Relaxed structures from a DFT study of Re on Mo's site beside an adatom of H in free-standing monolayer 2H-MoSe2

They can include metastable forms and reference structures, such as a clean host or a free molecule. Learned potentials proposed many of the starting structures, and made any amorphous part.

A slab (HMo35ReSe72, charge +2), relaxed in r2SCAN+rVV10:
109
Lattice="19.822 0 0 -9.911 17.1663 0 0 0 19" pbc="T T F"
Se 0.014 1.897 7.196
Se 3.317 1.914 7.182
Se 6.612 1.912 7.172
Se 9.91 1.911 7.171
Se 13.21 1.911 7.184
Se 16.503 1.915 7.18
Se -1.65 4.755 7.185
Se 1.658 4.765 7.177
Se 4.963 4.77 7.172
Se 8.261 4.769 7.171
Se 11.56 4.769 7.171
Se 14.861 4.771 7.175
Se -3.305 7.624 7.174
Se 0.002 7.624 7.174
Se 3.307 7.625 7.175
Se 6.611 7.626 7.172
Se 9.911 7.626 7.172
Se 13.213 7.628 7.172
Se -4.96 10.491 7.175
Se -1.653 10.489 7.174
Se 1.655 10.489 7.175
Se 4.959 10.484 7.178
Se 8.261 10.483 7.185
Se 11.563 10.483 7.176
Se 6.609 13.339 7.186
Se 9.912 13.333 7.181
Se -6.617 13.359 7.187
Se -3.308 13.354 7.175
Se 0.001 13.354 7.175
Se 3.312 13.355 7.187
Se -8.259 16.228 7.197
Se -4.955 16.218 7.177
Se -1.654 16.216 7.174
Se 1.649 16.217 7.178
Se 4.946 16.218 7.185
Se 8.272 16.218 7.274
Mo 3.312 0.006 8.846
Mo 6.606 0.007 8.834
Mo 9.908 0.006 8.834
Mo 13.206 0.001 8.846
Mo 18.174 2.84 8.847
Mo 1.662 2.864 8.846
Mo 4.967 2.867 8.836
Mo 8.261 2.863 8.832
Mo 11.556 2.866 8.835
Mo 14.861 2.874 8.845
Mo 0.006 5.715 8.836
Mo 3.31 5.716 8.834
Mo 6.611 5.722 8.832
Mo 9.912 5.722 8.832
Mo 13.21 5.723 8.833
Mo 16.514 5.715 8.836
Mo -1.652 8.578 8.831
Mo 1.654 8.579 8.832
Mo 4.96 8.576 8.834
Mo 8.261 8.574 8.836
Mo 11.562 8.578 8.834
Mo 14.864 8.581 8.832
Mo -3.308 11.446 8.832
Mo 0.002 11.444 8.832
Mo 3.309 11.439 8.837
Mo 6.605 11.435 8.846
Mo 9.921 11.432 8.846
Mo 13.207 11.443 8.837
Mo -4.958 14.313 8.837
Mo -1.654 14.308 8.832
Mo 1.651 14.311 8.837
Mo 4.969 14.312 8.849
Mo 11.548 14.317 8.848
Re 0.063 0.035 8.862
Mo 16.455 0.045 8.864
Mo 8.268 14.226 8.865
Se 8.273 16.22 10.355
Se 0.021 1.922 10.506
Se 3.327 1.921 10.503
Se 6.617 1.912 10.495
Se 9.907 1.911 10.495
Se 13.199 1.918 10.499
Se 16.496 1.943 10.522
Se -1.65 4.767 10.494
Se 1.661 4.777 10.5
Se 4.965 4.773 10.496
Se 8.262 4.769 10.492
Se 11.558 4.772 10.494
Se 14.857 4.784 10.5
Se -3.304 7.629 10.491
Se 0.001 7.628 10.492
Se 3.306 7.626 10.492
Se 6.609 7.623 10.495
Se 9.913 7.622 10.495
Se 13.214 7.628 10.493
Se -4.955 10.489 10.491
Se -1.653 10.489 10.488
Se 1.651 10.487 10.492
Se 4.95 10.475 10.499
Se 8.261 10.47 10.5
Se 11.572 10.473 10.501
Se 3.3 13.349 10.495
Se 6.59 13.318 10.519
Se 9.931 13.313 10.523
Se -6.606 13.352 10.495
Se -3.303 13.351 10.492
Se -0.003 13.351 10.492
Se -8.235 16.223 10.507
Se -4.942 16.215 10.5
Se -1.653 16.215 10.491
Se 1.636 16.215 10.498
Se 4.919 16.213 10.519
H 8.422 16.307 11.829

A slab (HMo35ReSe72, charge +2), relaxed in HSE06:
109
Lattice="19.6876 0 0 -9.8438 17.05 0 0 0 19" pbc="T T F"
Se 3.286 1.9 7.744
Se 6.566 1.899 7.742
Se 1.642 4.73 7.748
Se 4.926 4.737 7.741
Se 8.205 4.737 7.743
Se 0.003 7.573 7.745
Se 3.286 7.574 7.745
Se 6.565 7.577 7.743
Se 9.844 7.576 7.744
Se 13.124 7.575 7.746
Se -4.923 10.419 7.745
Se -1.637 10.419 7.746
Se 1.648 10.42 7.749
Se 11.483 10.417 7.745
Se -6.568 13.265 7.748
Se -3.279 13.264 7.745
Se -4.924 16.107 7.743
Se -1.639 16.108 7.749
Se -0.001 1.876 7.778
Se 9.848 1.899 7.755
Se 13.127 1.891 7.782
Se 16.399 1.879 7.807
Se -1.639 4.722 7.762
Se 11.484 4.733 7.754
Se 14.763 4.73 7.763
Se -3.28 7.57 7.75
Se 4.929 10.42 7.756
Se 8.202 10.418 7.753
Se 0.011 13.267 7.756
Se 3.297 13.268 7.776
Se 6.564 13.268 7.78
Se 9.84 13.257 7.758
Se -8.219 16.114 7.77
Se 1.65 16.112 7.774
Se 4.927 16.108 7.827
Se 8.201 16.117 7.822
Re 0.014 0.006 9.429
Mo 3.282 0.007 9.4
Mo 6.557 0.006 9.396
Mo 9.836 0.007 9.41
Mo -1.628 2.836 9.432
Mo 1.645 2.836 9.408
Mo 4.926 2.845 9.395
Mo 8.202 2.846 9.399
Mo 11.481 2.846 9.418
Mo 14.759 2.852 9.436
Mo 0.006 5.679 9.402
Mo 3.285 5.677 9.396
Mo 6.564 5.683 9.395
Mo 9.842 5.685 9.399
Mo 13.122 5.686 9.406
Mo 16.407 5.678 9.409
Mo -4.923 8.524 9.397
Mo -1.638 8.522 9.397
Mo 1.644 8.52 9.396
Mo 4.927 8.52 9.399
Mo 8.205 8.521 9.399
Mo 11.484 8.524 9.397
Mo -3.281 11.368 9.394
Mo 0.004 11.366 9.4
Mo 3.286 11.359 9.41
Mo 6.569 11.364 9.417
Mo 9.847 11.362 9.405
Mo 13.122 11.369 9.397
Mo -8.207 14.213 9.407
Mo -4.924 14.213 9.396
Mo -1.641 14.212 9.399
Mo 1.645 14.212 9.419
Mo 8.215 14.199 9.433
Mo 13.112 0.012 9.452
Mo 16.405 0.004 9.495
Mo 4.932 14.196 9.453
Se 6.563 1.899 11.05
Se 4.928 4.738 11.049
Se 0.004 7.579 11.05
Se 3.284 7.572 11.048
Se -4.921 10.42 11.046
Se -1.642 10.418 11.047
Se -3.283 13.261 11.047
Se -4.919 16.105 11.05
Se 0.026 1.889 11.068
Se 3.298 1.901 11.056
Se 9.829 1.903 11.061
Se 13.104 1.921 11.091
Se 16.409 1.986 11.106
Se 1.65 4.739 11.054
Se 8.201 4.74 11.051
Se 11.475 4.749 11.06
Se -1.628 4.754 11.065
Se 14.757 4.763 11.071
Se -3.28 7.583 11.051
Se 6.565 7.572 11.051
Se 9.844 7.577 11.051
Se 13.123 7.585 11.053
Se 1.637 10.408 11.053
Se 4.925 10.403 11.06
Se 8.212 10.404 11.059
Se 11.491 10.413 11.052
Se 3.263 13.227 11.078
Se 6.58 13.234 11.09
Se 9.865 13.238 11.071
Se -6.556 13.26 11.051
Se -0.008 13.257 11.056
Se -8.187 16.108 11.053
Se -1.654 16.105 11.052
Se 1.598 16.103 11.079
Se 8.29 16.074 11.08
Se 4.764 16.013 11.179
H 6.169 16.915 11.259

A slab (HMo35ReSe72), relaxed in r2SCAN+rVV10:
109
Lattice="19.822 0 0 -9.911 17.1663 0 0 0 19" pbc="T T F"
Se -8.139 16.143 7.741
Se 3.299 1.874 7.846
Se 6.6 1.898 7.839
Se 9.887 1.91 7.84
Se 13.16 1.922 7.841
Se 16.393 1.98 7.793
Se 1.632 4.721 7.842
Se -1.673 4.762 7.824
Se 4.939 4.752 7.847
Se 8.238 4.774 7.843
Se 11.532 4.786 7.84
Se 14.826 4.808 7.841
Se -3.305 7.626 7.841
Se 0.003 7.604 7.849
Se 3.301 7.613 7.844
Se 6.598 7.634 7.842
Se 9.896 7.645 7.842
Se 13.2 7.649 7.84
Se -4.937 10.48 7.84
Se -1.632 10.475 7.841
Se 1.668 10.481 7.843
Se 4.968 10.501 7.844
Se 8.264 10.513 7.847
Se 11.567 10.501 7.839
Se -6.564 13.326 7.844
Se -3.269 13.332 7.836
Se 0.023 13.342 7.841
Se 3.327 13.362 7.849
Se 6.638 13.392 7.842
Se 9.938 13.372 7.846
Se -4.912 16.188 7.844
Se -1.634 16.202 7.84
Se 1.654 16.215 7.841
Se 4.95 16.234 7.824
Se -0.041 1.811 7.914
Se 8.322 16.297 7.914
Mo 9.914 0 9.499
Mo 13.207 0.01 9.499
Mo 16.435 0.102 9.5
H 17.951 1.08 9.502
Mo 1.643 2.82 9.5
Mo 4.95 2.836 9.5
Mo 8.24 2.863 9.499
Mo 11.523 2.877 9.499
Mo 14.79 2.905 9.499
Mo 18.04 2.882 9.5
Mo -0.018 5.683 9.5
Mo 3.282 5.699 9.5
Mo 6.59 5.724 9.5
Mo 9.888 5.736 9.499
Mo 13.181 5.748 9.499
Mo 16.505 5.724 9.499
Mo -4.955 8.581 9.499
Mo -1.648 8.569 9.499
Mo 1.657 8.57 9.499
Mo 4.953 8.584 9.5
Mo 8.248 8.597 9.5
Mo 11.552 8.599 9.499
Mo -6.588 11.427 9.499
Mo -3.281 11.43 9.498
Mo 0.018 11.434 9.499
Mo 3.317 11.447 9.499
Mo 6.616 11.474 9.5
Mo 9.929 11.462 9.5
Mo -8.192 14.324 9.5
Mo -4.91 14.279 9.499
Mo -1.628 14.292 9.498
Mo 1.666 14.309 9.499
Mo 4.98 14.34 9.5
Mo 8.29 14.333 9.5
Re -9.606 16.99 9.5
Mo -6.589 17.098 9.5
Mo -3.279 17.158 9.499
Se -0.041 1.811 11.087
Se 8.322 16.297 11.086
Se 3.3 1.873 11.154
Se 6.601 1.898 11.16
Se 9.887 1.91 11.158
Se 13.159 1.922 11.158
Se 16.392 1.98 11.207
Se 1.632 4.722 11.158
Se -1.673 4.763 11.175
Se 4.939 4.752 11.152
Se 8.238 4.774 11.156
Se 11.533 4.786 11.158
Se 14.826 4.809 11.158
Se -3.305 7.627 11.157
Se 0.002 7.604 11.15
Se 3.301 7.614 11.155
Se 6.599 7.634 11.157
Se 9.896 7.645 11.156
Se 13.2 7.649 11.158
Se -4.937 10.48 11.158
Se -1.632 10.476 11.156
Se 1.667 10.482 11.156
Se 4.968 10.501 11.155
Se 8.265 10.513 11.152
Se 11.568 10.501 11.16
Se -6.564 13.325 11.155
Se -3.269 13.331 11.161
Se 0.023 13.342 11.156
Se 3.326 13.362 11.15
Se 6.638 13.392 11.158
Se 9.938 13.372 11.154
Se -4.911 16.188 11.155
Se -1.633 16.201 11.158
Se 1.654 16.215 11.157
Se 4.95 16.234 11.176
Se -8.138 16.143 11.259

A slab (HMo35ReSe72), relaxed in HSE06:
109
Lattice="19.6876 0 0 -9.8438 17.05 0 0 0 19" pbc="T T F"
Se 6.556 1.885 7.846
Se 9.818 1.898 7.848
Se 13.067 1.91 7.848
Se 16.279 1.968 7.804
Se -1.665 4.734 7.83
Se 1.62 4.69 7.849
Se 11.453 4.754 7.848
Se 14.724 4.779 7.849
Se -3.283 7.577 7.848
Se 6.553 7.583 7.849
Se 13.109 7.598 7.848
Se -4.902 10.408 7.848
Se -1.621 10.404 7.849
Se 1.656 10.41 7.85
Se 11.489 10.43 7.846
Se -3.244 13.24 7.844
Se 0.023 13.251 7.849
Se 6.592 13.302 7.848
Se -8.071 16.026 7.752
Se -1.621 16.091 7.847
Se 1.64 16.105 7.847
Se 4.912 16.125 7.829
Se -0.047 1.8 7.926
Se 3.276 1.86 7.855
Se 4.904 4.721 7.855
Se 8.181 4.742 7.85
Se 0.002 7.552 7.857
Se 3.278 7.562 7.851
Se 9.828 7.594 7.85
Se 4.934 10.429 7.851
Se 8.208 10.442 7.855
Se -6.515 13.231 7.851
Se 3.304 13.272 7.856
Se 9.871 13.282 7.854
Se -4.872 16.076 7.851
Se 8.262 16.191 7.926
Mo 9.846 0.001 9.499
Mo 13.113 0.01 9.499
Mo 16.315 0.102 9.499
H 17.836 1.07 9.503
Mo 1.63 2.804 9.5
Mo 4.916 2.818 9.5
Mo 8.183 2.844 9.5
Mo 11.443 2.857 9.499
Mo 14.686 2.887 9.499
Mo 17.912 2.869 9.5
Mo -0.019 5.645 9.5
Mo 3.259 5.661 9.5
Mo 6.544 5.686 9.5
Mo 9.819 5.697 9.5
Mo 13.091 5.711 9.5
Mo 16.392 5.689 9.5
Mo -4.921 8.523 9.5
Mo -1.638 8.511 9.5
Mo 1.645 8.512 9.5
Mo 4.919 8.526 9.499
Mo 8.192 8.539 9.5
Mo 11.472 8.541 9.5
Mo -6.541 11.347 9.5
Mo -3.257 11.352 9.5
Mo 0.019 11.356 9.499
Mo 3.295 11.369 9.499
Mo 6.57 11.397 9.499
Mo 9.862 11.384 9.5
Mo -8.131 14.215 9.5
Mo -4.873 14.18 9.5
Mo -1.615 14.195 9.5
Mo 1.654 14.212 9.499
Mo 4.946 14.245 9.499
Mo 8.231 14.236 9.5
Re -9.536 16.872 9.5
Mo -6.532 16.982 9.5
Mo -3.254 17.041 9.5
Se -0.047 1.799 11.073
Se 3.277 1.861 11.146
Se 13.067 1.91 11.15
Se 4.904 4.721 11.145
Se 8.181 4.742 11.149
Se 0.002 7.552 11.143
Se 3.279 7.562 11.148
Se 9.828 7.593 11.149
Se 1.657 10.41 11.149
Se 4.934 10.43 11.147
Se 8.208 10.442 11.145
Se -6.515 13.231 11.149
Se 3.304 13.272 11.142
Se 9.87 13.282 11.146
Se -4.871 16.076 11.15
Se 8.262 16.19 11.074
Se 6.556 1.885 11.154
Se 9.818 1.898 11.151
Se 16.278 1.968 11.195
Se -1.665 4.734 11.17
Se 1.62 4.691 11.151
Se 11.453 4.754 11.151
Se 14.724 4.778 11.151
Se -3.283 7.577 11.152
Se 6.553 7.583 11.15
Se 13.109 7.598 11.152
Se -4.902 10.408 11.152
Se -1.62 10.404 11.151
Se 11.489 10.43 11.154
Se -3.244 13.24 11.155
Se 0.024 13.251 11.15
Se 6.591 13.302 11.15
Se -8.072 16.026 11.248
Se -1.621 16.091 11.152
Se 1.641 16.105 11.151
Se 4.911 16.125 11.169

A slab (HMo35ReSe72, charge +2), relaxed in HSE06:
109
Lattice="19.6876 0 0 -9.8438 17.05 0 0 0 19" pbc="T T F"
Se 0.002 1.88 7.203
Se 3.281 1.894 7.189
Se 6.555 1.892 7.179
Se 9.831 1.891 7.179
Se 13.109 1.892 7.193
Se 16.379 1.896 7.189
Se -1.651 4.716 7.194
Se 1.634 4.728 7.184
Se 4.916 4.731 7.179
Se 8.193 4.73 7.179
Se 11.47 4.73 7.179
Se 14.748 4.733 7.183
Se -3.294 7.566 7.182
Se -0.011 7.566 7.182
Se 3.272 7.568 7.182
Se 6.554 7.569 7.179
Se 9.832 7.568 7.179
Se 13.112 7.57 7.18
Se -4.938 10.414 7.182
Se -1.653 10.412 7.181
Se 1.632 10.412 7.182
Se 4.912 10.407 7.186
Se 8.193 10.407 7.193
Se 11.473 10.406 7.183
Se 6.551 13.241 7.194
Se 9.831 13.237 7.189
Se -6.585 13.261 7.194
Se -3.297 13.257 7.181
Se -0.011 13.256 7.182
Se 3.277 13.258 7.196
Se -8.214 16.111 7.203
Se -4.932 16.101 7.184
Se -1.654 16.099 7.182
Se 1.625 16.1 7.185
Se 4.899 16.102 7.194
Se 8.2 16.101 7.282
Mo 6.549 0 8.834
Mo 9.829 -0.001 8.834
Mo 1.636 2.839 8.847
Mo 4.92 2.84 8.836
Mo 8.193 2.837 8.832
Mo 11.466 2.84 8.836
Mo 14.75 2.849 8.846
Mo 18.04 2.814 8.849
Mo -0.006 5.671 8.837
Mo 3.274 5.672 8.834
Mo 6.553 5.677 8.832
Mo 9.832 5.677 8.832
Mo 13.109 5.678 8.834
Mo 16.39 5.671 8.837
Mo -1.653 8.514 8.832
Mo 1.63 8.515 8.833
Mo 4.914 8.512 8.834
Mo 8.193 8.51 8.836
Mo 11.472 8.514 8.834
Mo 14.752 8.517 8.832
Mo 9.843 11.349 8.846
Mo -3.297 11.361 8.832
Mo -0.011 11.36 8.832
Mo 3.273 11.355 8.838
Mo 6.546 11.352 8.847
Mo 13.106 11.359 8.837
Mo -4.936 14.209 8.837
Mo -1.655 14.204 8.832
Mo 1.627 14.207 8.838
Mo 11.457 14.216 8.849
Mo -6.567 17.047 8.846
Mo 3.26 17.043 8.847
Re 0.049 0.028 8.865
Mo 16.331 0.037 8.866
Mo 8.197 14.125 8.866
Mo 4.923 14.209 8.851
Se 8.201 16.101 10.352
Se 0.01 1.908 10.503
Se 3.292 1.901 10.496
Se 6.559 1.892 10.488
Se 9.827 1.892 10.488
Se 13.097 1.899 10.493
Se 16.371 1.925 10.516
Se -1.651 4.73 10.488
Se 1.638 4.741 10.493
Se 4.919 4.734 10.488
Se 8.193 4.73 10.484
Se 11.468 4.734 10.488
Se 14.744 4.746 10.494
Se -3.294 7.571 10.485
Se -0.012 7.571 10.485
Se 3.271 7.568 10.485
Se 6.552 7.565 10.488
Se 9.833 7.565 10.488
Se 13.113 7.571 10.486
Se -4.934 10.411 10.484
Se -1.654 10.412 10.481
Se 1.626 10.41 10.485
Se 4.903 10.397 10.493
Se 8.193 10.393 10.493
Se 11.482 10.396 10.494
Se 6.531 13.22 10.514
Se 9.853 13.215 10.516
Se -6.573 13.255 10.488
Se -3.293 13.254 10.485
Se -0.016 13.253 10.485
Se 3.264 13.251 10.489
Se -8.187 16.105 10.503
Se -4.919 16.098 10.493
Se -1.654 16.098 10.484
Se 1.611 16.098 10.493
Se 4.87 16.096 10.514
H 8.339 16.179 11.821

A slab (HMo35ReSe72, charge +1, net moment 1 μB), relaxed in HSE06:
109
Lattice="19.6876 0 0 -9.8438 17.05 0 0 0 19" pbc="T T F"
Se 3.296 1.892 7.749
Se 6.571 1.896 7.746
Se 4.929 4.737 7.746
Se 0.003 7.569 7.749
Se 3.289 7.575 7.748
Se 6.567 7.583 7.749
Se -4.921 10.413 7.748
Se -1.637 10.412 7.747
Se -3.275 13.254 7.745
Se -8.165 16.091 7.736
Se -4.905 16.097 7.744
Se -1.638 16.1 7.749
Se -0.001 1.872 7.794
Se 9.845 1.897 7.761
Se 13.118 1.886 7.794
Se 16.391 1.879 7.826
Se -1.641 4.728 7.76
Se 1.645 4.724 7.751
Se 8.206 4.74 7.75
Se 11.483 4.733 7.764
Se 14.759 4.724 7.775
Se -3.282 7.566 7.754
Se 9.843 7.582 7.752
Se 13.122 7.575 7.754
Se 1.645 10.414 7.751
Se 4.932 10.428 7.762
Se 8.202 10.433 7.763
Se 11.481 10.424 7.751
Se -6.56 13.257 7.754
Se 0.006 13.257 7.757
Se 3.288 13.26 7.781
Se 6.568 13.289 7.789
Se 9.836 13.278 7.769
Se 1.634 16.103 7.777
Se 4.885 16.091 7.808
Se 8.203 16.179 7.872
Mo 6.568 0 9.398
Mo 9.827 0 9.413
Mo 1.661 2.833 9.408
Mo 4.933 2.841 9.397
Mo 8.202 2.846 9.404
Mo 11.474 2.844 9.426
Mo 14.744 2.85 9.448
Mo -1.638 2.863 9.435
Mo -3.277 5.679 9.415
Mo 0.005 5.676 9.403
Mo 3.287 5.678 9.398
Mo 6.565 5.687 9.399
Mo 9.841 5.689 9.406
Mo 13.118 5.689 9.414
Mo -1.638 8.518 9.399
Mo 1.644 8.518 9.398
Mo 4.928 8.525 9.403
Mo 8.204 8.53 9.405
Mo 11.483 8.53 9.403
Mo 14.765 8.522 9.402
Mo -6.561 11.363 9.401
Mo -3.279 11.361 9.397
Mo 0.001 11.358 9.402
Mo 3.28 11.352 9.413
Mo 6.567 11.379 9.423
Mo 9.851 11.375 9.411
Mo -8.19 14.22 9.411
Mo -4.912 14.204 9.398
Mo -1.641 14.203 9.401
Mo 1.632 14.203 9.422
Mo 8.214 14.216 9.441
Re -9.703 17.03 9.427
Mo -6.541 17.039 9.402
Mo 4.915 14.197 9.456
Mo 3.245 17.045 9.458
Mo 6.449 17.041 9.514
Se 4.928 4.736 11.049
Se 0.005 7.574 11.049
Se 3.286 7.572 11.049
Se -1.641 10.411 11.05
Se 0.026 1.885 11.054
Se 3.307 1.893 11.054
Se 6.565 1.895 11.052
Se 9.824 1.898 11.065
Se 13.093 1.909 11.096
Se 16.411 1.998 11.112
Se 1.652 4.732 11.053
Se 8.199 4.742 11.054
Se 11.473 4.749 11.065
Se -1.626 4.76 11.073
Se 14.755 4.763 11.076
Se -3.28 7.581 11.055
Se 6.566 7.578 11.054
Se 9.843 7.583 11.056
Se 13.122 7.587 11.057
Se -4.918 10.416 11.05
Se 1.634 10.402 11.055
Se 4.925 10.41 11.062
Se 8.212 10.418 11.061
Se 11.49 10.42 11.058
Se -0.013 13.246 11.059
Se 3.253 13.219 11.079
Se -6.547 13.253 11.052
Se -3.278 13.252 11.051
Se 6.58 13.256 11.093
Se 9.863 13.259 11.073
Se -8.135 16.088 11.089
Se -4.901 16.096 11.052
Se -1.655 16.096 11.056
Se 1.579 16.093 11.084
Se 8.298 16.138 11.052
Se 4.722 15.993 11.199
H 6.132 16.928 11.264

A slab (HMo35ReSe72, charge +2), relaxed in rev-vdW-DF2:
109
Lattice="19.8217 0 0 -9.9108 17.1661 0 0 0 19" pbc="T T F"
Se 3.31 1.914 7.726
Se 6.611 1.913 7.723
Se 9.914 1.913 7.736
Se -1.651 4.752 7.744
Se 1.655 4.761 7.73
Se 4.961 4.771 7.722
Se 8.261 4.77 7.725
Se 11.561 4.766 7.736
Se 14.862 4.762 7.745
Se -3.304 7.62 7.733
Se 0.003 7.623 7.728
Se 3.309 7.626 7.727
Se 6.61 7.628 7.725
Se 9.91 7.627 7.726
Se 13.212 7.626 7.728
Se -4.958 10.489 7.727
Se -1.649 10.489 7.728
Se 1.659 10.49 7.731
Se 4.963 10.491 7.739
Se 8.257 10.488 7.736
Se 11.56 10.487 7.727
Se 9.904 13.347 7.741
Se -6.615 13.356 7.73
Se -3.303 13.355 7.727
Se 0.01 13.358 7.739
Se -4.959 16.217 7.725
Se -1.651 16.219 7.73
Se 0 1.889 7.76
Se 13.215 1.905 7.763
Se 16.51 1.892 7.79
Se 3.32 13.358 7.758
Se 6.608 13.358 7.762
Se -8.276 16.224 7.752
Se 1.661 16.222 7.756
Se 4.962 16.219 7.81
Se 8.256 16.228 7.807
Re 0.015 0.008 9.434
Mo 3.304 0.01 9.405
Mo 6.601 0.008 9.4
Mo 9.903 0.009 9.413
Mo -1.64 2.854 9.437
Mo 1.66 2.855 9.412
Mo 4.961 2.866 9.4
Mo 8.257 2.866 9.404
Mo 11.557 2.866 9.423
Mo 14.856 2.871 9.441
Mo 0.007 5.716 9.406
Mo 3.309 5.715 9.401
Mo 6.609 5.722 9.4
Mo 9.908 5.723 9.404
Mo 13.209 5.724 9.411
Mo 16.518 5.715 9.414
Mo -1.65 8.578 9.401
Mo 1.656 8.577 9.401
Mo 4.961 8.577 9.404
Mo 8.26 8.578 9.404
Mo 11.561 8.581 9.402
Mo 14.864 8.58 9.402
Mo -3.305 11.445 9.399
Mo 0.004 11.443 9.405
Mo 3.309 11.435 9.415
Mo 6.614 11.441 9.423
Mo 9.912 11.437 9.41
Mo 13.208 11.446 9.401
Mo -4.96 14.311 9.4
Mo -1.653 14.31 9.404
Mo 1.656 14.31 9.424
Mo 8.27 14.294 9.438
Mo 11.556 14.309 9.412
Mo 13.201 0.015 9.456
Mo 16.515 0.007 9.502
Mo 4.967 14.292 9.457
Se 0.026 1.902 11.095
Se 3.322 1.915 11.083
Se 6.608 1.912 11.077
Se 9.895 1.916 11.089
Se 13.192 1.933 11.118
Se 16.519 2.008 11.137
Se -1.638 4.786 11.092
Se 1.662 4.77 11.081
Se 4.962 4.77 11.077
Se 8.256 4.772 11.078
Se 11.552 4.781 11.088
Se 14.855 4.796 11.098
Se -3.303 7.634 11.078
Se 0.004 7.629 11.076
Se 3.307 7.623 11.075
Se 6.61 7.623 11.079
Se 9.911 7.628 11.079
Se 13.212 7.636 11.08
Se -4.956 10.491 11.073
Se -1.653 10.489 11.074
Se 1.648 10.478 11.08
Se 4.958 10.473 11.088
Se 8.267 10.473 11.087
Se 11.568 10.483 11.08
Se -0.009 13.347 11.083
Se 3.285 13.317 11.105
Se 6.624 13.325 11.118
Se 9.93 13.327 11.099
Se -6.603 13.351 11.078
Se -3.307 13.352 11.074
Se -8.242 16.218 11.08
Se -4.953 16.216 11.076
Se -1.666 16.216 11.079
Se 1.609 16.214 11.106
Se 8.35 16.184 11.108
Se 4.794 16.122 11.201
H 6.232 17.052 11.278

A slab (HMo35ReSe72), relaxed in HSE06:
109
Lattice="19.6876 0 0 -9.8438 17.05 0 0 0 19" pbc="T T F"
Se 3.29 1.946 7.229
Se -4.911 16.09 7.249
Se 6.574 1.896 7.264
Se 9.855 1.891 7.281
Se 13.136 1.89 7.295
Se 16.42 1.886 7.306
Se -1.628 4.711 7.312
Se 1.638 4.739 7.287
Se 8.212 4.74 7.28
Se 11.495 4.735 7.292
Se 14.776 4.729 7.303
Se 4.93 4.751 7.274
Se -3.278 7.569 7.307
Se -0.001 7.573 7.303
Se 3.282 7.582 7.289
Se 6.568 7.582 7.287
Se 9.851 7.58 7.296
Se 13.131 7.576 7.303
Se -4.93 10.424 7.314
Se -1.645 10.416 7.303
Se 1.64 10.417 7.297
Se 4.926 10.421 7.297
Se 8.207 10.42 7.299
Se 11.488 10.421 7.308
Se -6.59 13.273 7.331
Se -3.291 13.257 7.297
Se 0 13.255 7.293
Se 3.285 13.258 7.297
Se 6.57 13.26 7.307
Se 9.855 13.268 7.336
Se -8.244 16.095 7.335
Se -1.634 16.096 7.276
Se 1.647 16.098 7.29
Se 4.93 16.097 7.301
Se 8.231 16.099 7.343
Se 0.015 1.836 7.353
Mo 3.29 0.048 8.824
Mo 6.562 -0.001 8.911
Mo 1.684 2.849 8.934
Mo 4.931 2.847 8.909
Mo 8.211 2.841 8.923
Mo 11.49 2.837 8.939
Mo 3.285 5.684 8.933
Mo 6.569 5.684 8.931
Mo 9.849 5.68 8.938
Mo 13.131 5.678 8.949
Mo 1.644 8.523 8.946
Mo 4.925 8.522 8.941
Mo 8.204 8.521 8.945
Mo 0 11.364 8.947
Mo 3.281 11.364 8.946
Mo -4.929 14.215 8.945
Mo -1.643 14.209 8.937
Mo 1.641 14.206 8.942
Mo 0.001 17.047 8.932
Mo 3.285 17.045 8.945
Mo 14.773 2.833 8.953
Mo 18.052 2.819 8.968
Mo -3.272 5.671 8.956
Mo 0.008 5.675 8.952
Mo -4.92 8.52 8.956
Mo -1.639 8.521 8.954
Mo 11.488 8.522 8.953
Mo -3.281 11.369 8.954
Mo 6.565 11.364 8.953
Mo 9.841 11.351 8.959
Mo 13.114 11.368 8.968
Mo 4.924 14.203 8.953
Mo 8.194 14.199 8.978
Mo 11.465 14.229 9.023
Mo 6.56 17.045 8.958
Re 9.842 16.986 9.028
Se -4.97 16.14 10.549
Se 0.039 1.883 10.594
Se 3.306 1.868 10.567
Se 6.564 1.891 10.56
Se 9.841 1.891 10.581
Se 13.123 1.889 10.595
Se 16.404 1.887 10.616
Se -1.628 4.724 10.607
Se 1.66 4.731 10.593
Se 4.929 4.726 10.575
Se 8.204 4.728 10.581
Se 11.484 4.729 10.592
Se 14.769 4.729 10.601
Se -3.276 7.57 10.604
Se 0.007 7.574 10.601
Se 3.288 7.571 10.59
Se 6.563 7.568 10.59
Se 9.843 7.568 10.594
Se 13.128 7.57 10.603
Se -4.919 10.417 10.606
Se -1.639 10.42 10.602
Se 1.641 10.417 10.597
Se 4.92 10.411 10.595
Se 8.197 10.403 10.606
Se 11.481 10.407 10.614
Se 6.547 13.247 10.615
Se 9.822 13.227 10.631
Se -6.542 13.264 10.621
Se -3.283 13.275 10.594
Se -0.005 13.264 10.591
Se 3.275 13.257 10.597
Se -1.655 16.109 10.578
Se 1.634 16.102 10.589
Se 4.912 16.096 10.605
Se 8.179 16.088 10.626
Se -8.343 16.04 10.822
H 10.23 15.454 11.771
